Relaxed point defects in Bi2Ca5I4 (P2/m)

Each is one defect in a periodic cell, named by the atoms that it adds and removes. Nearby atoms may have rearranged, and its site needn't be the most stable one. Unless it was free, the lattice is the bulk crystal's, which may come from another functional.

One interstitial H atom (Bi10Ca25HI20, charge +1), relaxed in r2SCAN+rVV10:
56
Lattice="-8.0062 9.2631 0.0737 8.1671 0 -11.1049 -7.8454 -4.6316 -10.9574" pbc="T T T"
H -7.921 4.656 -20.488
Ca -1.019 -2.287 -20.435
I 1.575 -2.343 -18.304
I -2.296 -0.02 -18.322
I -10.248 4.633 -18.278
I -6.428 2.368 -18.242
Ca 0.211 -0.013 -16.559
Ca -7.768 0.03 -16.483
Ca -7.759 4.64 -16.443
I -1.12 -2.318 -14.816
I 2.734 -0.037 -14.797
I -5.202 0.102 -14.751
I -1.099 2.302 -14.815
I -9.114 2.325 -14.737
I -5.236 4.644 -14.682
Ca 5.27 -0.009 -12.76
Ca -6.382 -2.076 -12.659
Ca 1.497 2.289 -12.657
Ca -2.51 0.021 -12.572
Ca -6.494 2.354 -12.582
Ca -2.537 4.623 -12.585
Ca -6.519 6.933 -12.574
Ca -10.515 0 -12.51
Ca -10.529 4.635 -12.494
Bi 4.181 2.306 -11.064
Bi -3.819 -2.302 -10.972
Bi 0.173 -0.006 -10.998
Bi -3.833 2.321 -10.979
Bi 0.169 4.605 -10.996
Bi -3.832 6.947 -10.98
Bi -7.829 0.027 -10.918
Bi -11.829 2.304 -10.895
Bi -7.843 4.636 -10.916
Ca -5.111 0.02 -9.359
Ca 2.869 -0.005 -9.44
Ca -5.133 4.623 -9.37
Ca 2.883 4.61 -9.438
Ca -1.18 6.922 -9.408
Ca -1.165 -2.311 -9.344
Ca -9.18 2.335 -9.268
Ca -1.186 2.294 -9.349
Ca -13.117 4.636 -9.345
I -2.441 4.652 -7.285
I -2.46 0 -7.242
I 1.434 2.318 -7.197
I -10.467 4.646 -7.187
I -6.582 2.306 -7.142
I -6.559 6.954 -7.116
Ca 0.072 0.001 -5.503
Ca -7.935 4.624 -5.435
I -1.228 2.339 -3.756
I -5.361 4.534 -3.702
I -9.239 6.946 -3.663
I 2.501 -0.002 -3.606
Ca -6.549 6.714 -1.621
Bi 0.055 0.004 -0.336

One interstitial H atom (Bi10Ca25HI20, charge -1), loosely relaxed in r2SCAN+rVV10:
56
Lattice="-8.0062 9.2631 0.0737 8.1671 0 -11.1049 -7.8454 -4.6316 -10.9574" pbc="T T T"
Ca -1.021 -2.308 -20.473
I -2.164 -4.536 -18.349
I 1.552 -2.262 -18.255
I -2.352 -0.075 -18.319
I -6.42 2.318 -18.184
Ca 0.158 0.025 -16.507
Ca -7.719 4.659 -16.465
Ca -7.708 -0.027 -16.411
I -1.117 -2.35 -14.752
I 2.647 -0.046 -14.694
I -1.21 2.186 -14.727
I -9.088 2.372 -14.734
I -5.234 0.062 -14.63
I -5.295 4.67 -14.606
Ca 5.507 0.016 -12.757
Ca -6.555 -2.313 -12.644
Ca 1.409 2.254 -12.624
Ca -2.498 4.596 -12.644
Ca -2.498 0.042 -12.498
Ca -6.551 2.397 -12.503
Ca -10.53 4.656 -12.456
Ca -6.561 6.958 -12.458
Bi 4.143 2.28 -11.116
Bi -3.778 6.951 -11.088
Bi -3.912 -2.297 -10.995
Bi -7.892 0.015 -10.992
Bi -11.88 2.275 -11.009
Bi -3.859 2.358 -10.959
Bi 0.157 4.629 -11.023
Bi 0.151 -0.042 -10.776
Bi -7.88 4.682 -10.712
Ca 2.862 4.59 -9.506
Ca 2.978 -0.055 -9.435
Ca -5.203 0.041 -9.388
Ca -13.156 4.583 -9.358
Ca -1.155 6.956 -9.411
Ca -9.276 2.252 -9.29
Ca -1.204 2.364 -9.322
Ca -5.051 4.72 -9.35
Ca -1.396 -2.298 -9.172
I -2.312 4.645 -7.282
I -2.701 0.238 -7.204
I 1.439 2.323 -7.221
I -6.702 2.296 -7.142
I -10.701 4.393 -7.135
H -8.539 6.972 -6.978
I -5.542 6.958 -6.978
Ca 0.112 -0.408 -6.028
Ca -7.883 5.075 -5.988
I 2.419 0.038 -3.771
I -1.291 2.345 -3.814
I -9.31 6.927 -3.768
I -5.642 4.539 -3.7
Ca -2.74 4.569 -1.658
Ca -6.717 6.934 -1.649
Bi -0.001 -0.004 -0.02

One interstitial H atom (Bi10Ca25HI20, atomic moments summing to 0.5 μB), relaxed in r2SCAN+rVV10:
56
Lattice="-8.0062 9.2631 0.0737 8.1671 0 -11.1049 -7.8454 -4.6316 -10.9574" pbc="T T T"
Ca -0.906 -2.489 -20.464
H -7.595 4.668 -20.058
I -2.269 -0.064 -18.351
I 1.656 -2.217 -18.242
I -6.325 2.26 -18.186
I -10.349 4.638 -18.237
Ca -7.727 4.645 -16.601
Ca -7.772 0.027 -16.477
Ca 0.189 0.002 -16.536
I -1.084 -2.353 -14.825
I 2.716 -0.003 -14.771
I -1.106 2.308 -14.79
I -9.081 2.359 -14.762
I -5.201 0.06 -14.724
I -5.273 4.645 -14.688
Ca 5.252 0.003 -12.766
Ca -6.417 -2.161 -12.688
Ca -6.513 2.331 -12.574
Ca 1.498 2.32 -12.619
Ca -2.533 4.64 -12.573
Ca -6.511 6.928 -12.562
Ca -10.536 0.012 -12.481
Ca -2.543 -0.019 -12.55
Ca -10.544 4.635 -12.487
Bi 0.153 -0.01 -11
Bi -3.837 2.32 -10.98
Bi 4.193 2.313 -11.03
Bi 0.164 4.657 -10.994
Bi -3.821 6.951 -10.962
Bi -3.868 -2.338 -10.942
Bi -7.842 -0.015 -10.924
Bi -11.868 2.335 -10.887
Bi -7.846 4.628 -10.908
Ca -5.136 0.015 -9.366
Ca 2.858 -0.002 -9.445
Ca -1.179 2.323 -9.358
Ca -13.399 4.626 -9.391
Ca -5.127 4.634 -9.368
Ca 2.878 4.624 -9.438
Ca -1.077 7.124 -9.437
Ca -1.193 -2.324 -9.341
Ca -9.2 2.308 -9.283
I -2.411 4.715 -7.324
I -2.437 0.014 -7.246
I -6.59 2.298 -7.15
I 1.414 2.308 -7.205
I -10.472 4.611 -7.221
I -6.586 6.954 -7.126
Ca -7.953 4.607 -5.459
Ca 0.079 0 -5.444
I -1.269 2.385 -3.802
I 2.649 -0.004 -3.744
I -5.377 4.545 -3.704
I -9.267 6.884 -3.722
Ca -6.572 6.791 -1.668
Bi -0.036 -0.006 -0.492
